Relaxed structures: Tl2HgSe2

One point defect at a time was put into Tl2HgSe2: Se vacancy; Se-on-Hg antisite; Hg interstitial. The perfect cell has 30 atoms. Its lattice was held, and the atoms relaxed.

Tl2HgSe2 (P21/c), relaxed in r2SCAN:
{"group": "P2_1/c", "cell": {"a": 4.233, "b": 11.61, "c": 6.388, "beta": 90.0}, "sites": [["Hg", "2b", 0.5, 0, 0], ["Se", "4e", 0.5, 0.6645, 0.743], ["Tl", "4e", 0.0006, 0.139, 0.3945]]}

Tl2HgSe2 (P21/c), relaxed in PBEsol:
{"group": "P2_1/c", "cell": {"a": 4.148, "b": 11.395, "c": 6.146, "beta": 90.0}, "sites": [["Hg", "2b", 0.5, 0, 0], ["Se", "4e", 0.4997, 0.6689, 0.7523], ["Tl", "4e", 0.0001, 0.6346, 0.1179]]}

A neutral Se vacancy in Tl2HgSe2 (P21/c), 30-atom cell, relaxed in r2SCAN:
29
Lattice="-6.3876 0 -4.233 6.3876 0 -8.466 0 -11.6096 0" pbc="T T T"
Hg 2.129 -5.156 -10.718
Se 1.603 -9.612 -10.555
Se -1.497 -7.714 -10.606
Se -1.168 -2.052 -10.574
Hg 0.205 -0.017 -10.547
Tl 4.119 -9.745 -8.67
Tl 5.644 -4.408 -8.63
Tl -2.459 -9.95 -8.528
Tl 0.792 -7.422 -8.453
Tl -0.625 -4.194 -8.326
Tl 2.795 -1.376 -8.114
Hg 3.284 -5.853 -6.451
Se 1.769 -3.912 -6.467
Se 1.606 -9.679 -6.35
Se -1.731 -7.692 -6.358
Hg 0.044 -11.575 -6.299
Hg -3.244 -5.754 -6.323
Se -4.765 -3.807 -6.319
Se -1.465 -1.917 -6.274
Tl -5.662 -7.613 -4.459
Tl -3.838 -1.339 -4.435
Tl -0.658 -4.386 -4.194
Tl 2.702 -1.604 -4.244
Tl -2.316 -9.683 -3.968
Tl 0.664 -7.631 -3.983
Se 1.372 -10.256 -2.173
Hg -0.332 -0.428 -2.172
Se -1.795 -7.415 -2.08
Se -1.954 -2.307 -2.099

A neutral Se vacancy in Tl2HgSe2 (P21/c), 30-atom cell, relaxed in PBEsol:
29
Lattice="-6.1456 0 -4.1484 6.1456 0 -8.2967 0 -11.3952 0" pbc="T T T"
Hg 2.08 -5.05 -10.534
Se 1.572 -9.41 -10.353
Se -1.383 -7.62 -10.374
Se -1.213 -2.074 -10.36
Hg 0.166 -0.036 -10.333
Tl 3.986 -9.625 -8.46
Tl 5.39 -4.372 -8.437
Tl -2.284 -9.845 -8.319
Tl 0.866 -7.223 -8.302
Tl -0.658 -4.186 -8.199
Tl 2.595 -1.338 -7.992
Hg 3.147 -5.754 -6.3
Se 1.632 -3.805 -6.306
Hg 0.059 -11.346 -6.188
Se 1.632 -9.442 -6.218
Se -1.56 -7.608 -6.237
Hg -3.094 -5.673 -6.202
Se -4.613 -3.715 -6.198
Se -1.441 -1.918 -6.161
Tl -5.406 -7.419 -4.365
Tl -3.751 -1.309 -4.338
Tl 2.532 -1.545 -4.177
Tl -0.707 -4.331 -4.115
Tl -2.193 -9.578 -3.919
Tl 0.665 -7.421 -3.912
Se 1.405 -9.944 -2.106
Se -1.908 -2.26 -2.065
Hg -0.312 -0.343 -2.111
Se -1.803 -7.269 -2.02

A neutral Se-on-Hg antisite in Tl2HgSe2 (P21/c), 30-atom cell, relaxed in r2SCAN:
{"group": "P-1", "cell": {"a": 7.663, "b": 10.605, "c": 11.61, "alpha": 90.0, "beta": 90.0, "gamma": 93.5}, "sites": [["Hg", "1f", 0.5, 0, 0.5], ["Hg", "2i", 0.1627, 0.6667, 0.495], ["Hg", "2i", 0.1711, 0.1737, 0.0031], ["Se", "1e", 0.5, 0.5, 0], ["Se", "2i", 0.0009, 0.2505, 0.8402], ["Se", "2i", 0.0071, 0.2502, 0.3449], ["Se", "2i", 0.3201, 0.5856, "5/6"], ["Se", "2i", 0.3323, 0.086, 0.6601], ["Se", "2i", 0.3352, 0.0861, 0.1633], ["Se", "2i", 0.3373, 0.5822, 0.3374], ["Tl", "2i", 0.0772, 0.9628, 0.358], ["Tl", "2i", 0.0968, 0.4662, 0.1353], ["Tl", "2i", 0.251, 0.3772, 0.6466], ["Tl", "2i", 0.2586, 0.8678, 0.8542], ["Tl", "2i", 0.4111, 0.7821, 0.1347], ["Tl", "2i", 0.4152, 0.2951, 0.3598]]}

A neutral Se-on-Hg antisite in Tl2HgSe2 (P21/c), 30-atom cell, relaxed in PBEsol:
{"group": "P-1", "cell": {"a": 7.415, "b": 10.325, "c": 11.395, "alpha": 90.0, "beta": 90.0, "gamma": 92.51}, "sites": [["Hg", "1f", 0.5, 0, 0.5], ["Hg", "2i", 0.1627, 0.6681, 0.4953], ["Hg", "2i", 0.1716, 0.1732, 0.004], ["Se", "1e", 0.5, 0.5, 0], ["Se", "2i", 0.0045, 0.7474, 0.1635], ["Se", "2i", 0.0146, 0.2459, 0.34], ["Se", "2i", 0.3144, 0.5878, 0.8296], ["Se", "2i", 0.3253, 0.0891, 0.6644], ["Se", "2i", 0.3436, 0.0822, 0.1673], ["Se", "2i", 0.3459, 0.5784, 0.3347], ["Tl", "2i", 0.0856, 0.9583, 0.3621], ["Tl", "2i", 0.1037, 0.4625, 0.1325], ["Tl", "2i", 0.2416, 0.3808, 0.64], ["Tl", "2i", 0.2468, 0.8729, 0.8597], ["Tl", "2i", 0.4202, 0.7782, 0.1316], ["Tl", "2i", 0.4266, 0.2899, 0.363]]}

A neutral Hg interstitial in Tl2HgSe2 (P21/c), 30-atom cell, relaxed in r2SCAN:
31
Lattice="-6.3876 0 -4.233 6.3876 0 -8.466 0 -11.6096 0" pbc="T T T"
Hg 0.08 -11.599 -10.659
Se 1.673 -9.726 -10.74
Se 1.675 -3.97 -10.719
Se -1.502 -1.863 -10.533
Hg -2.619 -5.424 -9.2
Tl -2.609 -10.085 -8.652
Tl 0.322 -7.77 -8.74
Tl 3.952 -9.97 -8.643
Tl 5.598 -4.239 -8.362
Tl 2.623 -1.618 -8.414
Tl -0.308 -3.928 -8.324
Hg 2.637 -6.276 -7.867
Se 1.517 -9.839 -6.535
Se 4.595 -7.673 -6.504
Se -1.667 -7.737 -6.353
Hg -0.068 -0.101 -6.411
Hg -3.217 -5.809 -6.269
Se -4.851 -3.951 -6.259
Se 1.807 -4.033 -6.329
Se -1.66 -1.975 -6.329
Tl 0.798 -7.469 -4.478
Tl -2.456 -10.062 -4.396
Tl -5.733 -7.453 -4.365
Tl -0.644 -4.251 -4.239
Tl 2.448 -1.734 -4.191
Tl -3.924 -1.647 -4.208
Se -1.525 -7.756 -2.347
Hg -3.16 -5.897 -2.332
Se 1.564 -9.749 -2.225
Hg 0.005 -0.048 -2.184
Se -1.553 -1.957 -2.145

A neutral Hg interstitial in Tl2HgSe2 (P21/c), 30-atom cell, relaxed in PBEsol:
31
Lattice="-6.1456 0 -4.1484 6.1456 0 -8.2967 0 -11.3952 0" pbc="T T T"
Se 1.67 -9.505 -10.477
Se 1.554 -3.855 -10.546
Se -1.522 -1.88 -10.357
Hg 0.08 -0.002 -10.422
Tl 0.47 -7.5 -8.484
Tl -2.394 -9.905 -8.414
Tl 3.873 -9.878 -8.396
Tl 5.369 -4.138 -8.267
Tl 2.406 -1.583 -8.313
Tl -0.459 -3.985 -8.243
Hg 2.836 -5.902 -7.822
Se 1.534 -9.607 -6.371
Se 4.464 -7.607 -6.336
Hg -0.069 -0.09 -6.305
Se -1.542 -7.635 -6.181
Se 1.692 -3.881 -6.243
Se -1.658 -1.982 -6.249
Hg -3.079 -5.683 -5.984
Hg 3.321 -5.581 -4.756
Tl -2.294 -9.944 -4.26
Tl 0.789 -7.351 -4.313
Tl -5.495 -7.29 -4.201
Tl -0.639 -4.198 -4.229
Tl 2.286 -1.609 -4.183
Tl -3.841 -1.546 -4.169
Hg -3.056 -5.808 -2.446
Se -1.426 -7.684 -2.286
Se 1.554 -9.508 -2.137
Se -1.542 -1.982 -2.146
Hg 0.006 -0.047 -2.142
Se 1.438 -3.806 -1.996
